Relaxed structures from a DFT study of interstitial O in a stack of amorphous Al2O3 between TiN(001) electrodes with 5.2 more O per nm²

They can include metastable forms and reference structures, such as a clean host or a free molecule. Learned potentials proposed many of the starting structures, and made any amorphous part.

A periodic cell (Al68N65O115Ti65), relaxed in r2SCAN:
313
Lattice="10.79 0 0 0 10.79 0 0.1492 -0.0123 27.499" pbc="T T T"
Ti 8.857 4.178 0.041
Ti 2.305 5.017 0.043
Ti 8.067 8.454 0.044
N 0.982 0.528 0.113
N 5.162 1.314 0.135
N 9.326 2.15 0.092
N 2.68 2.971 0.127
N 6.794 3.816 0.11
N 0.19 4.602 0.065
N 4.337 5.458 0.085
N 8.491 6.35 0.082
Ti 10.629 6.85 0.055
N 7.636 10.453 0.125
N 1.849 7.149 0.221
N 5.954 7.948 0.182
N 10.13 8.828 0.167
N 3.507 9.608 0.191
N 8.887 4.225 2.072
N 9.72 0.085 2.175
Ti 0.99 0.531 2.21
N 3.089 0.908 2.195
Ti 5.171 1.347 2.195
N 7.227 1.742 2.184
Ti 9.304 2.109 2.162
N 0.605 2.563 2.156
Ti 2.715 2.968 2.204
N 4.745 3.395 2.216
Ti 6.783 3.802 2.183
Ti 0.214 4.591 2.154
N 2.271 5.051 2.164
Ti 4.335 5.457 2.225
N 6.398 5.891 2.156
Ti 8.472 6.325 2.176
N 10.56 6.729 2.17
Ti 1.868 7.148 2.24
N 3.915 7.548 2.216
Ti 5.95 7.962 2.211
N 8.05 8.396 2.167
Ti 10.136 8.859 2.245
N 1.428 9.228 2.208
Ti 3.507 9.633 2.225
N 5.568 10.046 2.199
Ti 7.639 10.473 2.213
Ti 8.915 4.229 4.086
Ti 9.731 0.075 4.294
N 1.008 0.491 4.309
Ti 3.08 0.897 4.332
N 5.164 1.333 4.317
Ti 7.252 1.773 4.342
N 9.322 2.122 4.277
Ti 0.595 2.566 4.331
N 2.671 2.985 4.311
N 0.212 4.649 4.275
Ti 2.258 5.069 4.276
N 4.334 5.479 4.331
Ti 6.419 5.878 4.335
N 8.479 6.293 4.344
Ti 10.533 6.704 4.296
N 1.834 7.141 4.332
N 5.98 7.973 4.325
Ti 8.042 8.381 4.287
N 10.134 8.79 4.332
Ti 1.435 9.212 4.319
N 3.495 9.629 4.324
Ti 5.554 10.059 4.335
N 7.643 10.467 4.321
Ti 4.753 3.393 4.35
N 6.837 3.827 4.357
Ti 3.914 7.572 4.356
O 9.329 3.91 6.034
Ti 1.026 0.467 6.427
Ti 5.152 1.32 6.425
Ti 9.341 1.944 6.439
Ti 2.686 2.973 6.431
Ti 0.343 4.705 6.421
N 10.518 6.71 6.45
Ti 5.972 8.001 6.429
Ti 10.127 8.827 6.447
Ti 3.486 9.631 6.419
Ti 7.633 10.434 6.44
N 9.73 0.042 6.471
N 3.075 0.907 6.483
N 7.245 1.78 6.48
N 0.621 2.546 6.477
N 4.687 3.402 6.512
Ti 6.646 3.854 6.517
N 2.257 5.08 6.482
Ti 4.263 5.501 6.463
N 6.341 5.952 6.492
Ti 8.462 6.494 6.474
Ti 1.793 7.17 6.453
N 3.898 7.574 6.502
N 8.038 8.437 6.485
N 1.414 9.212 6.47
N 5.559 10.056 6.478
N 8.47 4.549 6.93
N 1.027 0.505 8.499
N 5.125 1.327 8.505
N 9.312 2.204 8.463
N 2.635 2.978 8.523
N 0.138 4.692 8.545
N 4.283 5.506 8.546
N 1.791 7.148 8.493
N 5.983 7.995 8.531
N 3.483 9.632 8.511
N 6.711 3.811 8.595
N 8.416 6.448 8.602
N 10.093 8.828 8.552
N 7.634 10.487 8.553
Ti 3.059 0.878 8.716
Ti 7.22 1.717 8.691
Ti 0.615 2.565 8.67
Ti 4.659 3.339 8.71
Ti 6.433 5.979 8.735
Ti 3.897 7.611 8.682
Ti 8.965 4.252 8.824
Ti 2.18 5.125 8.793
Ti 1.413 9.205 8.825
Ti 5.537 10.057 8.771
Ti 9.765 0.097 8.909
Ti 7.987 8.459 8.925
Ti 10.425 6.826 8.997
O 7.173 1.933 10.49
O 6.249 5.616 10.539
O 1.562 9.008 10.532
O 9.998 0.19 10.582
O 3.103 0.929 10.623
O 0.552 2.643 10.6
O 4.798 3.613 10.562
O 2.472 5.19 10.555
O 3.899 7.33 10.556
O 5.498 9.963 10.565
O 8.599 4.156 10.667
O 10.139 6.918 10.724
Al 4.385 5.553 10.813
O 7.873 8.534 10.828
Al 6.72 3.781 10.851
Al 1.95 1.919 11.637
Al 9.998 3.451 11.555
Al 2.619 8.114 11.598
Al 4.358 0.159 11.772
Al 9.233 7.962 11.865
Al 6.822 9.644 11.97
Al 7.316 1.483 12.264
O 2.649 3.382 12.279
Al 1.902 5.005 12.334
Al 10.078 0.088 12.418
O 3.578 9.395 12.376
O 8.25 10.671 12.39
O 9.091 2.236 12.472
O 6.365 3.105 12.525
O 0.152 4.566 12.5
O 10.417 9.099 12.547
O 5.967 0.331 12.556
O 4.433 5.256 12.552
O 1.961 6.807 12.568
O 1.014 0.895 12.702
Al 4.474 3.329 12.715
O 4.003 1.498 12.957
O 6.035 8.567 13.239
O 8.602 7.768 13.534
Al 4.385 8.768 13.823
Al 9.292 2.456 14.228
Al 10.407 8.346 14.18
O 10.026 0.55 14.271
O 8.942 4.245 14.331
O 1.915 4.961 14.325
Al 4.803 5.641 14.328
Al 10.768 4.653 14.38
O 3.819 7.193 14.41
O 1.456 8.639 14.421
Al 0.967 1.262 14.502
O 4.408 3.861 14.52
O 6.536 6.119 14.521
O 10.695 6.554 14.458
Al 1.943 6.869 14.454
Al 7.106 7.957 14.535
O 0.172 2.842 14.627
Al 4.031 1.06 14.683
O 2.57 1.999 14.921
O 3.836 10.073 14.932
O 7.988 1.6 15.039
Al 2.793 3.69 15.255
Al 7.808 5.15 15.28
O 7.401 9.707 15.32
Al 8.845 10.698 15.425
O 9.863 9.079 15.706
Al 2.262 9.545 15.658
O 1.324 0.186 15.909
O 5.201 1.484 15.935
Al 6.741 2.282 15.99
O 1.515 6.847 16.221
O 6.076 7.97 16.199
O 6.95 3.983 16.276
O 8.671 6.342 16.32
Al 10.528 6.467 16.29
O 10.696 4.727 16.369
O 4.363 5.549 16.496
O 2.345 3.707 17.008
Al 6.897 9.361 16.983
Al 5.449 6.683 17.174
O 2.788 8.822 17.204
O 8.887 0.109 17.265
Al 0.609 3.64 17.512
Al 9.794 9.248 17.494
O 10.801 1.97 17.567
Al 1.315 0.7 17.652
O 6.955 1.907 17.744
O 3.276 0.875 17.819
Al 5.082 1.435 17.826
Al 1.72 7.439 17.827
Al 3.604 4.693 17.874
O 10.513 7.472 17.863
Al 8.266 6.741 18.007
O 8.137 8.515 17.962
O 0.557 9.891 18.037
O 5.66 10.198 18.008
Al 6.858 3.847 18.145
O 6.725 5.866 18.144
O 4.858 3.342 18.168
Al 4.131 9.245 18.213
Al 8.999 1.682 18.272
O 8.717 3.539 18.364
O 2.36 5.897 18.491
O 4.707 7.587 18.504
O 0.374 3.973 19.319
O 9.175 6.161 19.472
O 1.464 0.725 19.557
Al 3.196 1.023 19.616
O 1.438 7.863 19.632
O 5.021 1.27 19.745
Al 9.448 4.407 19.689
O 4.321 5.27 19.79
Al 0.942 9.792 19.788
O 3.721 9.903 19.814
O 6.617 3.788 19.899
Al 10.443 7.426 19.884
O 9.201 1.237 20.033
Al 4.848 3.365 20.135
Al 5.277 6.884 20.099
O 9.991 9.21 20.074
O 3.06 2.776 20.177
Al 2.762 6.285 20.173
Al 5.646 10.306 20.229
O 6.206 8.516 20.368
Al 1.526 3.483 20.619
Al 8.828 10.34 20.998
O 3.754 7.464 21.091
O 7.098 0.16 21.166
O 1.861 5.146 21.2
O 8.909 3.894 21.312
O 6.544 6.197 21.272
O 1.663 9.78 21.425
Al 6.909 4.382 21.526
Al 9.638 2.121 21.635
O 10.644 6.863 21.628
Al 3.389 9.169 21.608
O 0.559 2.667 21.841
Al 6.971 7.853 21.803
O 5.345 3.456 21.917
O 4.896 10.095 21.923
O 8.485 8.703 22.024
O 9.887 0.327 22.244
Al 0.934 5.772 22.525
Al 6.034 0.402 22.669
Al 0.658 10.454 22.727
Al 9.746 7.802 22.853
O 7.29 4.627 23.272
O 4.723 1.372 23.425
O 9.038 2.446 23.384
O 2.764 3.508 23.435
O 1.634 0.918 23.514
Al 4.503 3.321 23.522
O 6.413 7.741 23.5
O 0.223 8.877 23.486
O 3.042 9.431 23.468
Al 1.247 2.71 23.597
Al 9.015 4.314 23.628
O 0.147 4.57 23.588
O 2.009 6.727 23.558
O 9.013 6.455 23.702
O 4.689 5.286 23.779
O 7.336 10.628 23.783
Al 6.288 5.951 23.945
Al 3.306 0.374 23.971
Al 1.819 8.375 24.199
Al 8.54 1.065 24.411
Al 3.252 5.867 24.541
Al 6.96 9.048 24.617
O 9.724 0.232 25.43
O 0.699 2.865 25.413
O 4.878 3.31 25.384
O 9.211 4.535 25.488
Al 0.337 4.752 25.476
Al 8.762 6.459 25.489
O 3.803 7.283 25.505
O 7.455 1.804 25.582
O 6.907 6.014 25.598
O 8.236 8.286 25.599
O 5.683 9.711 25.604
O 3.264 0.752 25.657
O 2.151 5.082 25.668
O 10.648 6.559 25.727
O 1.59 9.084 25.738
Ti 4.901 3.355 27.09
Ti 9.866 0.087 27.184
Ti 0.756 2.495 27.238
Ti 4.008 7.531 27.245
Ti 7.351 1.723 27.303
Ti 5.672 9.995 27.336
Ti 3.253 0.897 27.364
Ti 6.494 5.883 27.435
Ti 1.581 9.249 27.449
